Relaxed structures from a DFT study of cyclo[C(CHCH3)CHCHCHCHCH] adsorbed on Ru(10-11)

They can include metastable forms and reference structures, such as a clean host or a free molecule. Learned potentials proposed many of the starting structures, and made any amorphous part.

A slab (C8H9Ru56), relaxed in rev-vdW-DF2 with the first 28 atoms held:
73
Lattice="9.7555 0 0 -4.8777 9.4871 0 0 0 22.5" pbc="T T F"
Ru 3.493 0 6
Ru 8.371 1.355 6
Ru 3.493 2.711 6
Ru -1.385 4.066 6
Ru 3.493 5.421 6
Ru -1.385 6.777 6
Ru 3.493 8.132 6
Ru 0.866 0 6.343
Ru 5.743 1.355 6.343
Ru 0.866 2.711 6.343
Ru 5.744 4.066 6.343
Ru 0.866 5.421 6.343
Ru 5.744 6.777 6.343
Ru 0.866 8.132 6.343
Ru 7.241 0 8.058
Ru 2.363 1.355 8.058
Ru 7.241 2.711 8.058
Ru 2.363 4.066 8.058
Ru -2.515 5.421 8.058
Ru 2.363 6.777 8.058
Ru -2.515 8.132 8.058
Ru 4.614 0 8.401
Ru -0.264 1.355 8.401
Ru 4.614 2.711 8.401
Ru -0.264 4.066 8.401
Ru 4.614 5.421 8.401
Ru -0.264 6.777 8.401
Ru 4.614 8.132 8.401
Ru 1.199 0.001 10.083
Ru 1.216 2.712 10.145
Ru 6.095 4.081 10.147
Ru 6.09 6.787 10.105
Ru 6.106 1.361 10.164
Ru 1.232 5.43 10.156
Ru 1.22 8.137 10.179
Ru 8.349 0.003 10.473
Ru 3.483 1.332 10.507
Ru 8.34 2.716 10.484
Ru 3.475 4.072 10.482
Ru -1.39 5.454 10.497
Ru 3.476 6.782 10.475
Ru -1.394 8.142 10.526
Ru 0.178 1.344 12.118
Ru 5.013 2.745 12.145
Ru 0.141 4.04 12.133
Ru 5.035 5.445 12.133
Ru 5.031 8.145 12.111
Ru 4.995 0.032 12.195
Ru 0.138 6.753 12.189
Ru 7.279 1.41 12.426
Ru 2.352 2.732 12.418
Ru 7.226 4.069 12.416
Ru 2.394 5.364 12.425
Ru 2.342 0.025 12.538
Ru -2.539 6.764 12.539
Ru 2.469 8.15 12.491
C 0.099 6.91 14.337
C 0.704 8.237 14.405
C -0.147 9.405 14.369
C -1.352 6.774 14.456
C -1.602 9.265 14.476
C -2.186 7.94 14.556
C 2.136 8.353 14.608
H 7.307 1.057 14.659
H 5.143 0.842 14.785
H 0.694 6.099 14.775
H -1.715 5.844 14.902
H 2.756 0.58 15.015
H 2.588 7.437 15.017
H -3.156 7.841 15.045
C 7.582 0.127 15.219
H 8.679 0.089 15.241
H 7.21 0.291 16.249

A slab (C8H9Ru56), relaxed in rev-vdW-DF2 with the first 28 atoms held:
73
Lattice="9.7555 0 0 -4.8777 9.4871 0 0 0 22.5" pbc="T T F"
Ru 3.493 0 6
Ru 8.371 1.355 6
Ru 3.493 2.711 6
Ru -1.385 4.066 6
Ru 3.493 5.421 6
Ru -1.385 6.777 6
Ru 3.493 8.132 6
Ru 0.866 0 6.343
Ru 5.743 1.355 6.343
Ru 0.866 2.711 6.343
Ru 5.744 4.066 6.343
Ru 0.866 5.421 6.343
Ru 5.744 6.777 6.343
Ru 0.866 8.132 6.343
Ru 7.241 0 8.058
Ru 2.363 1.355 8.058
Ru 7.241 2.711 8.058
Ru 2.363 4.066 8.058
Ru -2.515 5.421 8.058
Ru 2.363 6.777 8.058
Ru -2.515 8.132 8.058
Ru 4.614 0 8.401
Ru -0.264 1.355 8.401
Ru 4.614 2.711 8.401
Ru -0.264 4.066 8.401
Ru 4.614 5.421 8.401
Ru -0.264 6.777 8.401
Ru 4.614 8.132 8.401
Ru 6.092 4.076 10.148
Ru 6.109 6.788 10.137
Ru 1.215 0.001 10.154
Ru 6.09 1.361 10.152
Ru 1.21 2.719 10.152
Ru 1.235 5.421 10.163
Ru 1.231 8.142 10.181
Ru 8.336 0.011 10.485
Ru 3.476 1.351 10.492
Ru 8.347 2.715 10.487
Ru 3.47 4.066 10.479
Ru -1.386 5.434 10.482
Ru 3.467 6.776 10.473
Ru -1.375 8.139 10.491
Ru 0.119 1.349 12.149
Ru 4.986 2.749 12.139
Ru 5.017 5.429 12.13
Ru 5.014 8.13 12.135
Ru 4.969 0.037 12.207
Ru 0.119 4.04 12.157
Ru 0.097 6.767 12.171
Ru 2.321 0.016 12.435
Ru 7.237 1.42 12.415
Ru 2.329 2.689 12.414
Ru 7.2 4.072 12.415
Ru -2.564 6.779 12.418
Ru 2.429 5.404 12.496
Ru 2.441 8.182 12.519
C 0.367 5.68 14.313
C -0.351 6.922 14.27
C 0.356 8.19 14.347
C -0.385 9.438 14.338
H -0.212 4.769 14.525
C 1.797 5.648 14.536
H -1.424 6.923 14.54
H -1.478 9.254 14.487
C 2.499 6.907 14.609
C 1.799 8.162 14.571
H 6.008 1.382 15.012
H 4.361 2.016 14.954
H 2.224 4.776 15.042
H 3.52 6.902 14.993
H 2.262 9.021 15.062
C 4.953 1.117 15.189
H 4.828 0.892 16.266

A slab (C8H9Ru56), relaxed in rev-vdW-DF2 with the first 28 atoms held:
73
Lattice="9.7555 0 0 -4.8777 9.4871 0 0 0 22.5" pbc="T T F"
Ru 3.493 0 6
Ru 8.371 1.355 6
Ru 3.493 2.711 6
Ru -1.385 4.066 6
Ru 3.493 5.421 6
Ru -1.385 6.777 6
Ru 3.493 8.132 6
Ru 0.866 0 6.343
Ru 5.743 1.355 6.343
Ru 0.866 2.711 6.343
Ru 5.744 4.066 6.343
Ru 0.866 5.421 6.343
Ru 5.744 6.777 6.343
Ru 0.866 8.132 6.343
Ru 7.241 0 8.058
Ru 2.363 1.355 8.058
Ru 7.241 2.711 8.058
Ru 2.363 4.066 8.058
Ru -2.515 5.421 8.058
Ru 2.363 6.777 8.058
Ru -2.515 8.132 8.058
Ru 4.614 0 8.401
Ru -0.264 1.355 8.401
Ru 4.614 2.711 8.401
Ru -0.264 4.066 8.401
Ru 4.614 5.421 8.401
Ru -0.264 6.777 8.401
Ru 4.614 8.132 8.401
Ru 6.083 1.353 10.114
Ru 1.217 5.435 10.147
Ru 1.225 8.15 10.139
Ru 1.235 0.007 10.18
Ru 1.222 2.712 10.161
Ru 6.094 4.065 10.152
Ru 6.1 6.783 10.15
Ru 8.373 0.021 10.491
Ru 3.482 1.37 10.478
Ru 8.352 2.693 10.501
Ru 3.464 4.071 10.487
Ru -1.411 5.432 10.494
Ru 3.484 6.799 10.493
Ru -1.41 8.117 10.47
Ru 4.99 0.004 12.14
Ru 5.027 2.706 12.139
Ru 0.136 4.103 12.132
Ru 5.002 5.396 12.134
Ru 0.147 6.793 12.143
Ru 0.146 1.402 12.181
Ru 5.01 8.106 12.197
Ru 2.402 2.776 12.423
Ru 7.222 4.074 12.42
Ru 2.343 5.43 12.418
Ru -2.486 6.729 12.422
Ru 2.313 8.125 12.447
Ru 7.22 1.369 12.499
Ru 2.421 0.007 12.558
C 4.028 8.732 14.142
C 8.852 0.716 14.285
C 0.363 1.431 14.334
C 5.284 8.031 14.339
C 1.627 0.71 14.547
H 3.124 8.191 14.515
C 7.584 1.343 14.621
C -3.23 8.775 14.565
H 0.33 2.447 14.737
H 5.233 7.01 14.729
H -1.654 3.465 14.766
H 6.844 0.629 15.01
H 2.43 1.255 15.051
H -2.413 8.26 15.077
C 7.546 2.682 15.321
H 6.508 3.025 15.426
H 7.994 2.627 16.333

A slab (C8H9Ru56), relaxed in rev-vdW-DF2 with the first 28 atoms held:
73
Lattice="9.7555 0 0 -4.8777 9.4871 0 0 0 22.5" pbc="T T F"
Ru 3.493 0 6
Ru 8.371 1.355 6
Ru 3.493 2.711 6
Ru -1.385 4.066 6
Ru 3.493 5.421 6
Ru -1.385 6.777 6
Ru 3.493 8.132 6
Ru 0.866 0 6.343
Ru 5.743 1.355 6.343
Ru 0.866 2.711 6.343
Ru 5.744 4.066 6.343
Ru 0.866 5.421 6.343
Ru 5.744 6.777 6.343
Ru 0.866 8.132 6.343
Ru 7.241 0 8.058
Ru 2.363 1.355 8.058
Ru 7.241 2.711 8.058
Ru 2.363 4.066 8.058
Ru -2.515 5.421 8.058
Ru 2.363 6.777 8.058
Ru -2.515 8.132 8.058
Ru 4.614 0 8.401
Ru -0.264 1.355 8.401
Ru 4.614 2.711 8.401
Ru -0.264 4.066 8.401
Ru 4.614 5.421 8.401
Ru -0.264 6.777 8.401
Ru 4.614 8.132 8.401
Ru 1.2 0.011 10.085
Ru 1.211 2.713 10.102
Ru 1.215 5.42 10.147
Ru 6.095 6.79 10.144
Ru 6.098 1.364 10.179
Ru 6.109 4.07 10.157
Ru 1.23 8.139 10.163
Ru 8.352 0.006 10.471
Ru 3.483 1.359 10.526
Ru 8.35 2.715 10.476
Ru 3.489 4.048 10.502
Ru -1.409 5.427 10.483
Ru 3.468 6.779 10.482
Ru -1.395 8.17 10.503
Ru 0.152 1.354 12.11
Ru 0.164 4.05 12.129
Ru 5.017 5.455 12.137
Ru 0.138 6.752 12.141
Ru 5.049 8.149 12.121
Ru 5.014 2.741 12.191
Ru 0.118 9.464 12.194
Ru 7.272 4.135 12.422
Ru 2.348 5.432 12.418
Ru -2.525 6.769 12.415
Ru 2.4 8.088 12.427
Ru 7.348 1.344 12.494
Ru 2.341 2.735 12.543
Ru -2.536 9.476 12.54
C 4.935 2.582 14.342
C 4.743 0.082 14.367
C 5.568 1.269 14.405
C 3.285 0.19 14.481
C 3.481 2.687 14.462
C 7.002 1.182 14.612
C 2.673 1.501 14.558
H 2.465 8.487 14.679
H 5.512 3.403 14.785
H 0.298 8.654 14.779
H 3.1 3.603 14.923
H 1.699 1.58 15.042
H 7.435 2.11 15.015
H -2.094 8.864 15.019
C 2.715 9.425 15.238
H 3.811 9.485 15.266
H 2.337 9.26 16.266

A slab (C8H9Ru56), relaxed in rev-vdW-DF2 with the first 28 atoms held:
73
Lattice="9.7555 0 0 -4.8777 9.4871 0 0 0 22.5" pbc="T T F"
Ru 3.493 0 6
Ru 8.371 1.355 6
Ru 3.493 2.711 6
Ru -1.385 4.066 6
Ru 3.493 5.421 6
Ru -1.385 6.777 6
Ru 3.493 8.132 6
Ru 0.866 0 6.343
Ru 5.743 1.355 6.343
Ru 0.866 2.711 6.343
Ru 5.744 4.066 6.343
Ru 0.866 5.421 6.343
Ru 5.744 6.777 6.343
Ru 0.866 8.132 6.343
Ru 7.241 0 8.058
Ru 2.363 1.355 8.058
Ru 7.241 2.711 8.058
Ru 2.363 4.066 8.058
Ru -2.515 5.421 8.058
Ru 2.363 6.777 8.058
Ru -2.515 8.132 8.058
Ru 4.614 0 8.401
Ru -0.264 1.355 8.401
Ru 4.614 2.711 8.401
Ru -0.264 4.066 8.401
Ru 4.614 5.421 8.401
Ru -0.264 6.777 8.401
Ru 4.614 8.132 8.401
Ru 1.234 2.709 10.137
Ru 1.211 5.425 10.147
Ru 1.219 0.013 10.155
Ru 6.111 1.36 10.18
Ru 6.113 4.08 10.165
Ru 6.087 6.782 10.153
Ru 1.214 8.14 10.151
Ru 3.504 1.36 10.494
Ru 8.344 2.721 10.472
Ru 3.49 4.068 10.481
Ru -1.412 5.431 10.48
Ru 3.47 6.784 10.484
Ru -1.401 8.148 10.492
Ru 3.463 9.485 10.484
Ru 0.136 1.363 12.136
Ru 0.14 4.066 12.13
Ru 0.111 6.749 12.138
Ru 4.994 8.148 12.15
Ru 4.974 2.731 12.17
Ru 4.995 5.46 12.161
Ru 0.091 9.464 12.206
Ru 2.314 2.723 12.419
Ru 2.32 5.428 12.412
Ru -2.548 6.81 12.413
Ru 2.36 8.079 12.419
Ru -2.556 9.484 12.44
Ru 7.322 1.318 12.519
Ru 7.307 4.096 12.498
C 4.479 0.081 14.333
C 5.222 1.33 14.342
C 4.516 2.598 14.265
C 5.235 3.841 14.304
H 3.386 0.269 14.483
H 3.442 2.6 14.535
C 6.663 3.871 14.538
H 4.655 4.753 14.513
C 6.666 1.357 14.566
C 7.365 2.614 14.613
H 8.384 2.617 15.001
H 7.089 4.744 15.042
H -0.538 7.509 14.968
H 1.112 8.134 15.01
H 7.126 0.499 15.061
C 0.06 8.407 15.192
H -0.057 8.641 16.267
